Relaxed structures: R-3m RbNdS2(10-11) on I4/mmm La2O2Te(102)

4 cells of RbNdS2(10-11) on 2 of La2O2Te(102), with [1-210] along [010]; the film is strained by −0.1% and −2.0% in the plane and −0.1% along its normal. The learned potential PET-MAD placed the film on the substrate, for up to three pairs of terminations. DFT then relaxed up to 6 Å on each side of the interface, with the rest of the substrate held and the rest of the film rigid, and the same atoms of each slab alone.

The interface (44 La, 24 Nd, 44 O, 24 Rb, 48 S and 22 Te atoms), relaxed in r2SCAN+rVV10:
206
Lattice="-8.226 0 0 -4.113 -15.4434 0 0 0 56" pbc="T T F"
La -6.172 -1.971 7.131
La -2.059 -1.971 7.131
O -8.228 -1.03 7.514
O -4.115 -1.03 7.514
Te -8.226 -4.628 7.583
Te -4.113 -4.628 7.583
O -8.224 -8.489 7.71
O -4.111 -8.489 7.71
La -6.172 -7.511 8.231
La -2.058 -7.511 8.231
La -8.227 -10.581 8.81
La -4.114 -10.581 8.81
Te -10.289 -13.332 9.312
Te -6.176 -13.332 9.312
O -6.17 -1.776 9.347
O -2.057 -1.776 9.347
O -10.283 -9.546 9.369
O -6.17 -9.546 9.369
La -8.227 -0.706 9.889
La -4.114 -0.706 9.889
La -6.171 -3.901 10.469
La -2.058 -3.901 10.469
O -8.225 -10.548 11.11
O -4.112 -10.548 11.11
Te -8.227 -6.716 11.056
Te -4.114 -6.716 11.056
O -8.227 -2.824 11.07
O -4.114 -2.824 11.07
La -10.284 -9.551 11.771
La -6.171 -9.551 11.771
La -8.228 -12.69 12.172
La -4.115 -12.69 12.172
O -10.283 -11.636 12.808
O -6.17 -11.636 12.808
O -6.169 -3.915 12.808
O -2.057 -3.915 12.808
Te -6.17 -0.054 12.808
Te -2.057 -0.054 12.808
La -8.226 -2.903 13.445
La -4.113 -2.903 13.445
La -6.17 -6.022 13.912
La -2.056 -6.022 13.912
O -8.226 -12.732 14.549
O -4.113 -12.732 14.549
Te -8.226 -8.871 14.549
Te -4.113 -8.871 14.549
O -8.226 -5.01 14.549
O -4.113 -5.01 14.549
La -10.283 -11.72 15.185
La -6.169 -11.72 15.185
La -8.226 -14.839 15.652
La -4.113 -14.839 15.652
O -10.283 -13.827 16.289
O -6.169 -13.827 16.289
O -6.169 -6.105 16.289
O -2.056 -6.105 16.289
Te -6.17 -2.245 16.289
Te -2.057 -2.245 16.289
La -8.226 -5.094 16.926
La -4.113 -5.094 16.926
La -10.283 -8.213 17.393
La -6.17 -8.213 17.393
O -8.226 -14.923 18.03
O -4.113 -14.923 18.03
Te -8.226 -11.062 18.03
Te -4.113 -11.062 18.03
O -8.226 -7.201 18.03
O -4.113 -7.201 18.03
La -10.283 -13.911 18.666
La -6.169 -13.911 18.666
La -8.226 -1.586 19.133
La -4.113 -1.586 19.133
O -10.283 -8.296 19.77
O -6.169 -8.296 19.77
Te -6.17 -4.436 19.77
Te -2.057 -4.436 19.77
O -6.17 -0.575 19.77
O -2.057 -0.575 19.77
La -8.232 -7.265 20.437
La -4.108 -7.266 20.44
La -10.281 -10.361 20.916
La -6.173 -10.351 20.863
Te -8.258 -13.247 21.511
Te -4.082 -13.248 21.523
O -4.106 -9.4 21.543
O -8.227 -1.634 21.506
O -4.116 -1.631 21.501
O -8.236 -9.387 21.561
La -6.174 -0.625 22.106
La -2.055 -0.648 22.096
La -4.12 -3.797 22.64
La -8.229 -3.82 22.668
O -6.168 -2.72 23.133
O -2.068 -2.729 23.131
O -6.177 -10.435 23.257
Te -6.17 -6.67 23.314
Te -2.054 -6.678 23.295
O -10.281 -10.454 23.371
La -8.213 -9.455 23.968
La -4.134 -9.48 23.952
La -6.192 -12.615 24.072
La -10.284 -12.525 24.432
O -4.198 -11.656 24.87
O -8.144 -11.648 24.855
O -8.233 -3.488 24.96
O -4.119 -3.543 24.991
Te -8.243 -15.272 25.228
Te -4.148 -15.252 25.272
La -6.197 -2.563 25.452
La -2.042 -2.557 25.454
Rb -4.061 -5.907 26.223
Rb -6.001 -11.792 27.244
S -4.215 -9.057 27.252
S -8.269 -9.391 27.51
S -6.228 -2.095 28.217
S -2.145 -2.086 28.218
Nd -8.29 -0.365 28.738
Nd -4.194 -0.333 28.722
Nd -10.328 -8.129 28.844
Nd -6.288 -8.011 28.852
S -10.372 -14.036 29.667
S -6.234 -14.001 29.665
S -8.342 -6.342 29.745
S -4.166 -6.332 29.735
Rb -8.357 -11.634 30.375
Rb -4.137 -11.663 30.517
Rb -6.259 -3.918 30.614
Rb -2.136 -3.91 30.616
S -6.245 -9.185 31.334
S -10.367 -9.19 31.373
S -8.309 -1.398 31.412
S -4.188 -1.389 31.4
Nd -10.359 -15.162 32.312
Nd -6.252 -15.157 32.322
Nd -8.308 -7.433 32.369
Nd -4.193 -7.424 32.354
S -8.307 -13.419 33.309
S -4.194 -13.419 33.309
S -6.25 -5.697 33.309
S -2.137 -5.697 33.309
Rb -10.361 -11.051 34.135
Rb -6.248 -11.051 34.135
Rb -8.305 -3.329 34.135
Rb -4.192 -3.329 34.135
S -8.303 -8.683 34.961
S -4.19 -8.683 34.961
S -6.246 -0.962 34.961
S -2.133 -0.962 34.961
Nd -8.305 -14.628 35.928
Nd -4.192 -14.628 35.928
Nd -6.249 -6.906 35.928
Nd -2.136 -6.906 35.928
S -10.363 -12.85 36.893
S -6.25 -12.85 36.893
S -8.306 -5.129 36.893
S -4.194 -5.129 36.893
Rb -8.305 -10.483 37.719
Rb -4.192 -10.483 37.719
Rb -6.248 -2.761 37.719
Rb -2.135 -2.761 37.719
S -10.359 -8.115 38.546
S -6.246 -8.115 38.546
S -8.303 -0.393 38.546
S -4.19 -0.393 38.546
Nd -10.362 -14.06 39.512
Nd -6.249 -14.06 39.512
Nd -8.305 -6.338 39.512
Nd -4.192 -6.338 39.512
S -8.306 -12.282 40.478
S -4.194 -12.282 40.478
S -6.25 -4.56 40.478
S -2.137 -4.56 40.478
Rb -10.361 -9.914 41.304
Rb -6.248 -9.914 41.304
Rb -8.305 -2.193 41.304
Rb -4.192 -2.193 41.304
S -10.359 -15.268 42.131
S -6.246 -15.268 42.131
S -8.303 -7.547 42.131
S -4.19 -7.547 42.131
Nd -4.188 -13.505 43.147
Nd -2.131 -5.783 43.147
Nd -8.308 -13.525 43.159
Nd -6.252 -5.803 43.159
S -10.351 -11.709 44.08
S -6.261 -11.708 44.072
S -8.295 -3.987 44.08
S -4.205 -3.986 44.072
Rb -8.342 -9.258 45.084
Rb -4.152 -9.24 45.057
Rb -6.285 -1.536 45.084
Rb -2.096 -1.518 45.057
S -4.162 -14.495 45.85
S -2.106 -6.774 45.85
S -8.328 -14.561 45.914
S -6.271 -6.839 45.914
Nd -6.235 -12.703 46.695
Nd -10.376 -12.615 46.743
Nd -4.179 -4.981 46.695
Nd -8.319 -4.894 46.743
S -8.266 -11.215 47.815
S -4.236 -11.129 47.75
S -6.21 -3.494 47.815
S -2.179 -3.408 47.75
Rb -6.285 -8.895 48.71
Rb -4.229 -1.173 48.71

The strained slab of R-3m RbNdS2(10-11) alone (24 Nd, 24 Rb and 48 S atoms), relaxed in r2SCAN+rVV10:
96
Lattice="-8.226 0 0 -4.113 -15.4434 0 0 0 35.84" pbc="T T F"
Rb -6.248 -11.927 7.002
Rb -4.193 -4.205 7.003
S -4.249 -9.627 7.945
S -2.193 -1.906 7.945
S -8.289 -9.68 7.986
S -6.233 -1.958 7.985
Nd -10.371 -8.263 9.067
Nd -6.281 -8.193 9.109
Nd -8.315 -0.541 9.067
Nd -4.225 -0.471 9.109
S -6.249 -14.057 9.825
S -4.193 -6.335 9.825
S -10.407 -14.127 9.904
S -8.351 -6.405 9.904
Rb -8.371 -11.662 10.629
Rb -4.169 -11.649 10.606
Rb -6.315 -3.94 10.629
Rb -2.112 -3.927 10.607
S -10.397 -9.175 11.649
S -8.34 -1.454 11.649
S -6.257 -9.175 11.659
S -4.201 -1.453 11.659
Nd -10.386 -15.129 12.558
Nd -6.268 -15.11 12.553
Nd -8.33 -7.407 12.558
Nd -4.211 -7.388 12.553
S -8.328 -13.386 13.515
S -4.215 -13.386 13.515
S -6.271 -5.664 13.515
S -2.158 -5.664 13.515
Rb -10.383 -11.018 14.342
Rb -6.27 -11.018 14.342
Rb -8.326 -3.296 14.342
Rb -4.213 -3.296 14.342
S -8.324 -8.65 15.168
S -4.211 -8.65 15.168
S -6.267 -0.929 15.168
S -2.154 -0.929 15.168
Nd -8.327 -14.595 16.135
Nd -4.214 -14.595 16.135
Nd -6.27 -6.873 16.135
Nd -2.157 -6.873 16.135
S -10.384 -12.818 17.1
S -6.271 -12.818 17.1
S -8.328 -5.096 17.1
S -4.215 -5.096 17.1
Rb -8.326 -10.45 17.926
Rb -4.213 -10.45 17.926
Rb -6.27 -2.728 17.926
Rb -2.157 -2.728 17.926
S -6.267 -8.082 18.753
S -2.154 -8.082 18.753
S -4.211 -0.36 18.753
S -0.098 -0.36 18.753
Nd -10.383 -14.027 19.719
Nd -6.27 -14.027 19.719
Nd -8.327 -6.305 19.719
Nd -4.214 -6.305 19.719
S -8.328 -12.249 20.685
S -4.215 -12.249 20.685
S -6.271 -4.527 20.685
S -2.158 -4.527 20.685
Rb -10.383 -9.881 21.511
Rb -6.27 -9.881 21.511
Rb -8.326 -2.16 21.511
Rb -4.213 -2.16 21.511
S -10.38 -15.236 22.338
S -6.267 -15.236 22.338
S -8.324 -7.514 22.338
S -4.211 -7.514 22.338
Nd -8.329 -13.492 23.366
Nd -4.209 -13.472 23.354
Nd -6.273 -5.771 23.366
Nd -2.152 -5.75 23.354
S -10.373 -11.676 24.287
S -6.282 -11.675 24.279
S -8.316 -3.954 24.287
S -4.226 -3.953 24.279
Rb -8.363 -9.225 25.291
Rb -4.173 -9.207 25.264
Rb -6.307 -1.503 25.291
Rb -2.117 -1.485 25.264
S -8.349 -14.528 26.121
S -4.183 -14.462 26.057
S -6.292 -6.806 26.121
S -2.127 -6.741 26.057
Nd -6.257 -12.67 26.902
Nd -10.397 -12.582 26.95
Nd -8.341 -4.861 26.95
Nd -4.2 -4.948 26.902
S -8.287 -11.182 28.022
S -4.257 -11.096 27.957
S -6.231 -3.461 28.022
S -2.201 -3.375 27.957
Rb -6.306 -8.862 28.917
Rb -4.25 -1.14 28.917
